Relaxed structures from a DFT study of the reaction H* + H* → H2(g) (recombinative desorption) at the two atoms of one dimer (Si-H and Si-H) on otherwise clean Si(001)-2×1, with one C atom in the nearest like top site that isn't bonded to the site

They can include metastable forms and reference structures, such as a clean host or a free molecule. Learned potentials proposed many of the starting structures, and made any amorphous part.

A slab (CH34Si111), relaxed in r2SCAN+rVV10 with the first 64 atoms held:
146
Lattice="15.3748 0 0 0 15.3748 0 0 0 22.5" pbc="T T F"
H 1.922 0.789 6
H 5.766 0.789 6
H 9.609 0.789 6
H 13.453 0.789 6
H 1.922 3.055 6
H 5.766 3.055 6
H 9.609 3.055 6
H 13.453 3.055 6
H 1.922 4.633 6
H 5.766 4.633 6
H 9.609 4.633 6
H 13.453 4.633 6
H 1.922 6.899 6
H 5.766 6.899 6
H 9.609 6.899 6
H 13.453 6.899 6
H 1.922 8.476 6
H 5.766 8.476 6
H 9.609 8.476 6
H 13.453 8.476 6
H 1.922 10.742 6
H 5.766 10.742 6
H 9.609 10.742 6
H 13.453 10.742 6
H 1.922 12.32 6
H 5.766 12.32 6
H 9.609 12.32 6
H 13.453 12.32 6
H 1.922 14.586 6
H 5.766 14.586 6
H 9.609 14.586 6
H 13.453 14.586 6
Si 1.922 1.922 6.968
Si 5.766 1.922 6.968
Si 9.609 1.922 6.968
Si 13.453 1.922 6.968
Si 1.922 5.766 6.968
Si 5.766 5.766 6.968
Si 9.609 5.766 6.968
Si 13.453 5.766 6.968
Si 1.922 9.609 6.968
Si 5.766 9.609 6.968
Si 9.609 9.609 6.968
Si 13.453 9.609 6.968
Si 1.922 13.453 6.968
Si 5.766 13.453 6.968
Si 9.609 13.453 6.968
Si 13.453 13.453 6.968
Si 0 1.922 8.327
Si 3.844 1.922 8.327
Si 7.687 1.922 8.327
Si 11.531 1.922 8.327
Si 0 5.766 8.327
Si 3.844 5.766 8.327
Si 7.687 5.766 8.327
Si 11.531 5.766 8.327
Si 0 9.609 8.327
Si 3.844 9.609 8.327
Si 7.687 9.609 8.327
Si 11.531 9.609 8.327
Si 0 13.453 8.327
Si 3.844 13.453 8.327
Si 7.687 13.453 8.327
Si 11.531 13.453 8.327
Si 3.878 0.006 9.699
Si 15.316 -0.001 9.683
Si 3.894 3.843 9.67
Si 7.661 3.845 9.675
Si 11.584 3.847 9.672
Si 15.356 3.844 9.687
Si 3.877 7.68 9.698
Si 7.626 7.689 9.677
Si 11.567 7.692 9.671
Si 15.317 7.686 9.684
Si 3.904 11.533 9.682
Si 7.673 11.533 9.692
Si 11.577 11.53 9.698
Si 15.348 11.531 9.692
Si 7.621 15.371 9.679
Si 11.553 15.368 9.679
Si 1.897 0.001 10.94
Si 1.95 3.842 10.944
Si 9.631 3.862 10.92
Si 1.898 7.686 10.941
Si 9.596 7.734 10.9
Si 1.948 11.531 10.94
Si 9.581 15.326 10.918
Si 9.625 11.528 10.981
Si 5.771 3.84 11.117
Si 13.467 3.846 11.132
Si 13.43 7.69 11.147
Si 5.793 11.538 11.142
Si 13.425 15.367 11.142
Si 5.761 0.025 11.175
Si 5.764 7.662 11.169
Si 13.466 11.526 11.158
Si 9.566 1.895 12.173
Si 9.593 5.818 12.191
Si 1.926 1.92 12.272
Si 1.925 5.765 12.271
Si 1.918 9.609 12.267
Si 9.623 9.598 12.281
Si 1.92 13.453 12.266
Si 9.595 13.453 12.312
Si 13.463 1.927 12.535
Si 13.45 5.755 12.549
Si 5.758 9.609 12.54
Si 5.806 1.971 12.582
Si 5.8 5.712 12.573
Si 13.433 9.603 12.574
Si 5.769 13.461 12.56
Si 13.444 13.455 12.569
Si 11.387 1.893 13.706
Si 11.381 5.82 13.745
Si 0.107 1.81 13.807
Si 3.749 2.039 13.805
Si 7.89 2.124 13.787
Si 7.883 5.528 13.771
Si 3.749 5.646 13.804
Si 0.104 5.872 13.804
Si 0.102 9.499 13.804
Si 7.784 9.518 13.78
Si 11.388 9.646 13.821
Si 3.735 9.717 13.799
Si 3.735 13.35 13.802
Si 0.108 13.56 13.806
Si 11.422 13.334 13.852
Si 7.773 13.621 13.852
C 8.523 3.833 14.307
Si 10.311 3.847 14.388
Si 2.862 0.01 14.537
Si 0.984 3.843 14.539
Si 2.865 7.68 14.531
Si 0.99 11.527 14.537
Si 10.441 15.32 14.548
Si 8.686 11.563 14.562
Si 8.394 7.547 15.001
Si 10.787 7.701 15.013
Si 8.247 0.172 15.21
Si 10.901 11.493 15.243
Si 3.203 3.843 15.265
Si 0.64 7.685 15.258
Si 3.215 11.532 15.259
Si 0.635 15.373 15.266
H 7.856 7.612 16.392
H 11.336 7.64 16.398

A slab (CH34Si111), relaxed in r2SCAN+rVV10 with the first 64 atoms held:
146
Lattice="15.3748 0 0 0 15.3748 0 0 0 22.5" pbc="T T F"
H 1.922 0.789 6
H 5.766 0.789 6
H 9.609 0.789 6
H 13.453 0.789 6
H 1.922 3.055 6
H 5.766 3.055 6
H 9.609 3.055 6
H 13.453 3.055 6
H 1.922 4.633 6
H 5.766 4.633 6
H 9.609 4.633 6
H 13.453 4.633 6
H 1.922 6.899 6
H 5.766 6.899 6
H 9.609 6.899 6
H 13.453 6.899 6
H 1.922 8.476 6
H 5.766 8.476 6
H 9.609 8.476 6
H 13.453 8.476 6
H 1.922 10.742 6
H 5.766 10.742 6
H 9.609 10.742 6
H 13.453 10.742 6
H 1.922 12.32 6
H 5.766 12.32 6
H 9.609 12.32 6
H 13.453 12.32 6
H 1.922 14.586 6
H 5.766 14.586 6
H 9.609 14.586 6
H 13.453 14.586 6
Si 1.922 1.922 6.968
Si 5.766 1.922 6.968
Si 9.609 1.922 6.968
Si 13.453 1.922 6.968
Si 1.922 5.766 6.968
Si 5.766 5.766 6.968
Si 9.609 5.766 6.968
Si 13.453 5.766 6.968
Si 1.922 9.609 6.968
Si 5.766 9.609 6.968
Si 9.609 9.609 6.968
Si 13.453 9.609 6.968
Si 1.922 13.453 6.968
Si 5.766 13.453 6.968
Si 9.609 13.453 6.968
Si 13.453 13.453 6.968
Si 0 1.922 8.327
Si 3.844 1.922 8.327
Si 7.687 1.922 8.327
Si 11.531 1.922 8.327
Si 0 5.766 8.327
Si 3.844 5.766 8.327
Si 7.687 5.766 8.327
Si 11.531 5.766 8.327
Si 0 9.609 8.327
Si 3.844 9.609 8.327
Si 7.687 9.609 8.327
Si 11.531 9.609 8.327
Si 0 13.453 8.327
Si 3.844 13.453 8.327
Si 7.687 13.453 8.327
Si 11.531 13.453 8.327
Si 3.916 0.007 9.692
Si 15.354 0.003 9.694
Si 3.854 3.843 9.678
Si 7.631 3.845 9.68
Si 11.55 3.84 9.676
Si 15.31 3.842 9.682
Si 3.915 7.682 9.691
Si 7.652 7.691 9.671
Si 11.597 7.69 9.674
Si 15.357 7.685 9.691
Si 3.869 11.531 9.69
Si 7.635 11.53 9.692
Si 11.54 11.531 9.694
Si 15.312 11.533 9.682
Si 7.66 15.371 9.676
Si 11.603 15.372 9.676
Si 1.955 0.003 10.943
Si 1.888 3.843 10.941
Si 9.592 3.841 10.933
Si 1.956 7.685 10.943
Si 9.626 7.726 10.893
Si 1.894 11.532 10.938
Si 9.636 15.323 10.901
Si 9.581 11.52 10.978
Si 13.421 3.834 11.138
Si 5.732 3.851 11.122
Si 13.472 7.681 11.149
Si 13.424 11.539 11.141
Si 5.808 0.023 11.165
Si 13.473 0.009 11.16
Si 5.803 7.672 11.165
Si 5.749 11.532 11.153
Si 9.623 1.864 12.196
Si 9.595 5.812 12.184
Si 1.922 1.924 12.272
Si 1.926 5.763 12.271
Si 1.921 9.61 12.266
Si 9.573 9.589 12.278
Si 1.921 13.453 12.266
Si 9.609 13.452 12.283
Si 13.459 9.613 12.543
Si 13.425 1.936 12.581
Si 5.791 1.971 12.57
Si 5.804 5.728 12.574
Si 13.45 5.746 12.553
Si 5.776 9.604 12.56
Si 5.771 13.467 12.556
Si 13.444 13.457 12.564
Si 11.376 5.812 13.74
Si 3.744 1.831 13.805
Si 11.356 1.797 13.81
Si 0.1 2.032 13.81
Si 7.863 2.214 13.777
Si 7.89 5.551 13.768
Si 0.106 5.651 13.808
Si 3.752 5.865 13.801
Si 3.739 9.504 13.796
Si 7.802 9.603 13.82
Si 11.418 9.569 13.772
Si 0.108 9.719 13.803
Si 0.107 13.347 13.804
Si 7.798 13.434 13.812
Si 3.738 13.566 13.802
Si 11.414 13.584 13.825
C 8.546 3.868 14.327
Si 10.341 3.825 14.419
Si 0.992 0.004 14.537
Si 2.845 3.85 14.545
Si 0.988 7.685 14.534
Si 2.856 11.534 14.535
Si 10.499 11.568 14.538
Si 8.681 0.131 14.589
Si 8.348 7.58 14.992
Si 10.743 7.683 15.018
Si 3.213 7.686 15.249
Si 8.291 11.527 15.196
Si 3.218 0.008 15.256
Si 10.905 0.012 15.301
Si 0.623 3.843 15.274
Si 0.632 11.533 15.263
H 7.847 7.593 16.398
H 11.327 7.659 16.39
